Relaxed structures: P4mm BaTiO3(110) on Fm-3m Li2Te(111)

4 cells of BaTiO3(110) on 5 of Li2Te(111), with [001] along [1-21]; the film is strained by +1.9% and −1.7% in the plane and +0.5% along its normal. The learned potential PET-MAD placed the film on the substrate, for up to three pairs of terminations. DFT then relaxed up to 6 Å on each side of the interface, with the rest of the substrate held and the rest of the film rigid, and the same atoms of each slab alone.

The interface (28 Ba, 50 Li, 84 O, 25 Te and 28 Ti atoms), relaxed in r2SCAN+rVV10:
215
Lattice="0 7.9413 0 -11.4622 -3.9706 0 0 0 51.2" pbc="T T F"
Li -9.163 -2.644 6.766
Li -11.455 1.327 6.766
Li -6.871 1.327 6.766
Li -2.286 1.327 6.766
Li -4.578 5.297 6.766
Te -11.457 -1.322 7.433
Te -6.872 -1.322 7.433
Te -9.165 2.649 7.433
Te -4.58 2.649 7.433
Te -2.288 6.619 7.433
Li -11.455 -3.966 8.399
Li -9.162 0.005 8.399
Li -4.577 0.005 8.399
Li -6.87 3.975 8.399
Li -2.285 3.975 8.399
Li -6.878 -1.324 10.245
Li -9.171 2.646 10.245
Li -4.586 2.646 10.245
Li -0.001 2.646 10.245
Li -2.293 6.617 10.245
Te -9.17 0 11.183
Te -4.585 0 11.183
Te 0 0 11.183
Te -6.877 3.971 11.183
Te -2.292 3.971 11.183
Li -9.17 -2.647 12.118
Li -6.877 1.324 12.118
Li -2.292 1.324 12.118
Li -4.585 5.294 12.118
Li 0 5.294 12.118
Li -9.17 0 13.99
Li -4.585 0 13.99
Li 0 0 13.99
Li -6.877 3.971 13.99
Li -2.292 3.971 13.99
Te -9.17 -2.647 14.926
Te -6.877 1.324 14.926
Te -2.292 1.324 14.926
Te -4.585 5.294 14.926
Te 0 5.294 14.926
Li -6.877 -1.323 15.862
Li -9.17 2.647 15.862
Li -4.585 2.647 15.862
Li 0 2.647 15.862
Li -2.292 6.618 15.862
Li -9.17 -2.647 17.734
Li -6.877 1.324 17.734
Li -2.292 1.324 17.734
Li -4.585 5.294 17.734
Li 0 5.294 17.734
Te -6.882 -1.352 18.613
Te -0.013 2.644 18.651
Te -9.171 2.677 18.676
Te -4.569 2.676 18.703
Te -2.29 6.605 18.658
Li -9.171 -0.001 19.513
Li -4.6 -0.011 19.506
Li -0.055 0.02 19.64
Li -6.87 3.965 19.639
Li -2.225 3.997 19.699
Li -6.913 -1.432 21.386
Li -9.273 2.766 21.444
Li 0 2.683 21.462
Li -4.481 2.775 21.484
Li -2.296 6.625 21.478
Te -4.694 -0.055 22.217
Te -9.112 -0.023 22.222
Li -6.904 1.343 22.381
Te -0.172 0.072 22.471
Te -6.876 3.997 22.609
Te -2.092 4.042 22.623
Li -9.371 -2.558 23.321
Li -4.383 5.386 23.333
Li -10.914 1.549 23.384
Li -2.943 1.501 23.476
O -3.999 1.705 25.041
O -9.871 -2.32 25.078
O -10.173 1.641 25.141
O -4.339 5.583 25.166
Ba -5.696 -0.303 25.979
Ba -5.734 3.569 26.1
Ba -0.03 3.564 26.082
Ba -0.01 7.638 26.113
O -8.458 -0.296 26.318
Ti -8.753 -2.334 26.422
O -2.742 -0.358 26.361
Ti -8.874 1.632 26.365
O -8.487 3.591 26.35
O -2.733 3.663 26.445
Ti -3.078 5.591 26.423
Ti -3.018 1.636 26.487
O -6.978 -2.312 27.553
O -7.038 1.639 27.635
O -1.287 1.647 27.627
O -1.262 5.631 27.613
O -9.952 -2.307 27.762
O -9.957 1.637 27.8
O -4.279 1.639 27.758
O -4.202 5.634 27.825
O -11.43 -0.318 29.097
Ba -8.614 -0.347 29.142
O -5.703 -0.316 29.104
Ti -5.88 1.568 29.068
Ti -0.109 1.58 29.111
Ba -8.616 3.598 29.146
O -11.417 3.672 29.102
O -5.703 3.666 29.083
Ti -0.126 5.542 29.069
Ti -5.852 5.555 29.062
Ba -2.891 -0.365 29.168
Ba -2.898 3.618 29.177
O -7.13 -2.318 30.442
O -7.125 1.656 30.475
O -1.382 1.653 30.473
O -1.393 5.626 30.462
O -9.986 -2.316 30.574
O -9.979 1.652 30.585
O -4.238 1.653 30.58
O -4.255 5.621 30.589
Ti -8.735 -2.384 31.955
Ba -5.783 -0.366 31.953
O -8.545 -0.307 31.955
O -2.814 -0.307 31.955
Ti -8.735 1.587 31.955
Ti -3.004 1.587 31.955
Ba -5.783 3.605 31.953
Ba -0.052 3.605 31.953
O -8.545 3.664 31.955
O -2.814 3.664 31.955
Ti -3.004 5.558 31.955
Ba -0.052 7.575 31.953
O -9.975 -2.316 33.338
O -9.975 1.655 33.338
O -4.244 1.655 33.338
O -4.244 5.625 33.338
O -7.11 -2.316 33.399
O -7.11 1.655 33.399
O -1.379 1.655 33.399
O -1.379 5.625 33.399
Ba -8.649 -0.366 34.78
Ba -2.918 -0.366 34.78
O -11.411 -0.307 34.782
O -5.68 -0.307 34.782
Ti -5.87 1.587 34.782
Ti -0.139 1.587 34.782
Ba -8.649 3.605 34.78
Ba -2.918 3.605 34.78
O -11.411 3.664 34.782
O -5.68 3.664 34.782
Ti -5.87 5.558 34.782
Ti -0.139 5.558 34.782
O -9.975 -2.316 36.226
O -7.109 -2.316 36.165
O -9.975 1.655 36.226
O -7.109 1.655 36.165
O -4.244 1.655 36.226
O -1.378 1.655 36.165
O -4.244 5.625 36.226
O -1.378 5.625 36.165
Ti -8.735 -2.384 37.609
Ba -5.783 -0.366 37.607
O -8.545 -0.307 37.609
O -2.814 -0.307 37.609
Ti -8.735 1.587 37.609
Ti -3.004 1.587 37.609
Ba -5.783 3.605 37.607
Ba -0.052 3.605 37.607
O -8.545 3.664 37.609
O -2.814 3.664 37.609
Ti -3.004 5.558 37.609
Ba -0.052 7.575 37.607
O -9.975 -2.316 38.992
O -9.975 1.655 38.992
O -4.244 1.655 38.992
O -4.244 5.625 38.992
O -7.11 -2.316 39.053
O -7.11 1.655 39.053
O -1.379 1.655 39.053
O -1.379 5.625 39.053
Ba -8.636 -0.358 40.407
Ba -2.905 -0.358 40.407
Ba -8.636 3.612 40.407
Ba -2.905 3.612 40.407
O -11.44 -0.311 40.462
O -5.709 -0.311 40.462
Ti -5.875 1.587 40.47
Ti -0.144 1.587 40.47
O -11.44 3.66 40.462
O -5.709 3.66 40.462
Ti -5.875 5.558 40.47
Ti -0.144 5.558 40.47
O -9.987 -2.319 41.784
O -9.987 1.652 41.784
O -4.256 1.652 41.784
O -4.256 5.622 41.784
O -7.042 -2.319 41.914
O -7.042 1.652 41.914
O -1.311 1.652 41.914
O -1.311 5.622 41.914
Ti -8.867 -2.333 43.202
Ti -8.867 1.638 43.202
Ti -3.136 1.638 43.202
Ti -3.136 5.608 43.202
O -8.468 -0.333 43.283
O -2.737 -0.333 43.283
O -8.468 3.638 43.283
O -2.737 3.638 43.283
Ba -5.777 -0.347 43.395
Ba -5.777 3.624 43.395
Ba -0.046 3.624 43.395
Ba -0.046 7.595 43.395
O -10.073 -2.324 44.445
O -10.073 1.647 44.445
O -4.342 1.647 44.445
O -4.342 5.618 44.445

The strained slab of P4mm BaTiO3(110) alone (28 Ba, 84 O and 28 Ti atoms), relaxed in r2SCAN+rVV10:
140
Lattice="0 7.9413 0 -11.4622 -3.9706 0 0 0 33.6" pbc="T T F"
O -10.111 -2.316 7.149
O -10.109 1.654 7.148
O -4.38 1.654 7.149
O -4.379 5.625 7.149
Ba -5.775 -0.337 8.211
Ba -5.775 3.633 8.211
Ba -0.043 3.633 8.211
Ba -0.043 7.604 8.211
O -8.487 -0.328 8.298
O -2.755 -0.328 8.298
O -8.486 3.643 8.298
O -2.755 3.643 8.298
Ti -8.879 -2.32 8.37
Ti -8.879 1.65 8.37
Ti -3.148 1.65 8.37
Ti -3.148 5.621 8.369
O -7.048 -2.311 9.66
O -7.048 1.66 9.66
O -1.317 1.659 9.66
O -1.317 5.63 9.66
O -9.987 -2.309 9.801
O -9.988 1.661 9.8
O -4.256 1.661 9.8
O -4.256 5.632 9.8
O -11.448 -0.305 11.114
O -5.717 -0.304 11.114
Ti -5.885 1.601 11.112
Ti -0.154 1.601 11.112
O -11.448 3.666 11.114
O -5.717 3.666 11.114
Ti -5.885 5.572 11.112
Ti -0.154 5.572 11.112
Ba -8.644 -0.345 11.161
Ba -2.912 -0.345 11.16
Ba -8.644 3.626 11.161
Ba -2.912 3.626 11.161
O -7.144 -2.306 12.495
O -7.144 1.664 12.495
O -1.413 1.664 12.495
O -1.412 5.635 12.495
O -10 -2.307 12.604
O -10 1.663 12.604
O -4.269 1.663 12.604
O -4.269 5.634 12.604
Ti -8.755 -2.373 13.979
Ba -5.803 -0.355 13.976
O -8.565 -0.296 13.978
O -2.834 -0.296 13.978
Ti -8.755 1.598 13.979
Ti -3.024 1.598 13.979
Ba -5.803 3.616 13.976
Ba -0.072 3.616 13.976
O -8.565 3.675 13.978
O -2.834 3.675 13.978
Ti -3.024 5.569 13.979
Ba -0.072 7.586 13.976
O -9.995 -2.305 15.362
O -7.13 -2.305 15.423
O -9.995 1.666 15.362
O -7.13 1.666 15.423
O -4.263 1.666 15.362
O -1.399 1.666 15.423
O -4.263 5.636 15.362
O -1.399 5.637 15.423
Ba -8.669 -0.355 16.803
Ba -2.938 -0.355 16.803
O -11.431 -0.296 16.805
O -5.7 -0.296 16.805
Ti -5.89 1.598 16.806
Ti -0.159 1.598 16.806
Ba -8.669 3.616 16.803
Ba -2.938 3.616 16.803
O -11.431 3.675 16.805
O -5.7 3.675 16.805
Ti -5.89 5.569 16.806
Ti -0.159 5.569 16.806
O -7.129 -2.305 18.189
O -7.129 1.666 18.189
O -1.398 1.666 18.189
O -1.398 5.636 18.189
O -9.995 -2.305 18.25
O -9.995 1.666 18.25
O -4.264 1.666 18.25
O -4.264 5.636 18.25
Ti -8.755 -2.373 19.633
Ba -5.803 -0.355 19.631
O -8.565 -0.296 19.632
O -2.834 -0.296 19.632
Ti -8.755 1.598 19.633
Ti -3.024 1.598 19.633
Ba -5.803 3.616 19.631
Ba -0.072 3.616 19.631
O -8.565 3.675 19.632
O -2.834 3.675 19.632
Ti -3.024 5.569 19.633
Ba -0.072 7.586 19.631
O -9.995 -2.305 21.016
O -9.995 1.666 21.016
O -4.263 1.666 21.016
O -4.263 5.636 21.016
O -7.13 -2.305 21.077
O -7.13 1.666 21.077
O -1.399 1.666 21.077
O -1.399 5.637 21.077
Ba -8.656 -0.347 22.431
Ba -2.925 -0.347 22.431
Ba -8.656 3.623 22.431
Ba -2.925 3.623 22.431
O -11.46 -0.3 22.486
O -5.729 -0.3 22.486
Ti -5.895 1.598 22.494
Ti -0.164 1.598 22.494
O -11.46 3.671 22.486
O -5.729 3.671 22.486
Ti -5.895 5.569 22.494
Ti -0.164 5.569 22.494
O -10.007 -2.308 23.808
O -10.007 1.663 23.808
O -4.276 1.663 23.808
O -4.276 5.633 23.808
O -7.062 -2.308 23.938
O -7.062 1.663 23.938
O -1.331 1.663 23.938
O -1.331 5.633 23.938
Ti -8.887 -2.322 25.226
Ti -8.887 1.649 25.226
Ti -3.156 1.649 25.226
Ti -3.156 5.619 25.226
O -8.488 -0.321 25.307
O -2.757 -0.321 25.307
O -8.488 3.649 25.307
O -2.757 3.649 25.307
Ba -5.797 -0.336 25.419
Ba -5.797 3.635 25.419
Ba -0.066 3.635 25.419
Ba -0.066 7.606 25.419
O -10.093 -2.312 26.469
O -10.093 1.658 26.469
O -4.362 1.658 26.469
O -4.362 5.629 26.469
